Relaxed point defects in Ba3Sr4O7 (R-3m)

Each is one defect in a periodic cell, named by the atoms that it adds and removes. Nearby atoms may have rearranged, and its site needn't be the most stable one. Unless it was free, the lattice is the bulk crystal's, which may come from another functional.

One Ba vacancy (Ba20O49Sr28, charge -1, atomic moments summing to 0.9 μB), relaxed in r2SCAN:
97
Lattice="-7.5129 -6.5063 0 1.8782 -9.7595 0 -3.7564 -2.1688 21.6092" pbc="T T T"
Ba -3.823 -13.1 0.003
Ba -1.77 -9.773 0.002
Ba -5.675 -9.662 0
O -3.754 -10.845 1.636
O -1.863 -7.594 1.659
O -3.767 -4.348 1.663
O -0.006 -4.322 1.662
O -5.631 -13.945 1.814
O -0.133 -10.921 1.814
O -5.505 -7.67 1.818
Sr 0.051 -8.695 3.047
Sr -7.523 -8.621 3.049
Sr -1.912 -11.965 3.114
Sr -5.648 -11.88 3.111
Sr -3.708 -8.689 3.111
Sr -5.677 -5.454 3.05
Sr -1.878 -5.422 3.067
O -3.765 -13.017 4.611
O -5.629 -9.754 4.612
O -1.872 -9.765 4.609
O -7.515 -6.506 4.561
O -3.738 -6.5 4.589
O -0.015 -6.498 4.588
O -1.88 -3.275 4.59
Ba -5.639 -14.094 6.203
Ba 0.001 -10.851 6.2
Ba -7.519 -10.834 6.211
Ba -3.757 -10.846 6.248
Ba -5.632 -7.586 6.198
Ba -1.868 -7.588 6.215
Ba -3.761 -4.346 6.214
O -5.639 -11.936 7.91
O -1.87 -11.926 7.909
O -7.511 -8.67 7.909
O -3.763 -8.671 7.907
O 0.004 -8.682 7.907
O -5.639 -5.426 7.908
O -1.877 -5.425 7.914
Sr -7.515 -13.012 9.344
Sr -3.758 -13.016 9.341
Sr -5.637 -9.758 9.345
Sr -1.874 -9.757 9.344
Sr -7.515 -6.505 9.343
Sr -3.753 -6.508 9.343
Sr -1.882 -3.257 9.343
O -5.631 -14.095 10.802
O -7.51 -10.841 10.801
O -3.756 -10.845 10.799
O -5.635 -7.592 10.803
O -1.88 -7.595 10.805
O -3.762 -4.337 10.802
O -1.88 -1.086 10.8
Sr -7.507 -15.181 12.259
Sr -5.636 -11.927 12.262
Sr -1.877 -11.929 12.265
Sr -7.518 -8.675 12.259
Sr -3.756 -8.678 12.259
Sr -5.635 -5.421 12.26
Sr -1.879 -5.423 12.258
O -7.515 -13.011 13.687
O -3.752 -13.012 13.695
O -9.394 -9.755 13.696
O -5.631 -9.764 13.696
O -1.881 -9.763 13.695
O -7.521 -6.508 13.697
O -3.753 -6.499 13.693
Ba -5.631 -14.087 15.39
Ba -7.523 -10.848 15.39
Ba -3.76 -10.85 15.403
Ba -9.394 -7.586 15.401
Ba -5.633 -7.591 15.356
Ba -1.872 -7.601 15.393
Ba -3.752 -4.339 15.4
O -7.511 -15.163 17.012
O -9.377 -11.937 17.015
O -5.652 -11.935 17.015
O -1.877 -11.928 17.044
O -7.519 -8.667 16.994
O -3.762 -8.682 16.991
O -5.627 -5.419 16.992
Sr -7.513 -13.014 18.534
Sr -5.683 -9.747 18.491
Sr -3.743 -6.555 18.492
Sr -7.479 -6.469 18.492
Sr -3.713 -12.983 18.554
Sr -1.868 -9.812 18.555
Sr -9.442 -9.741 18.555
O -3.886 -10.765 19.784
O -9.259 -7.515 19.789
O -3.759 -4.49 19.789
O -9.385 -14.111 19.941
O -5.625 -14.085 19.942
O -7.528 -10.843 19.944
O -5.636 -7.591 19.967
Ba -3.716 -8.774 21.603
Ba -7.619 -8.661 21.602
Ba -5.568 -5.336 21.599
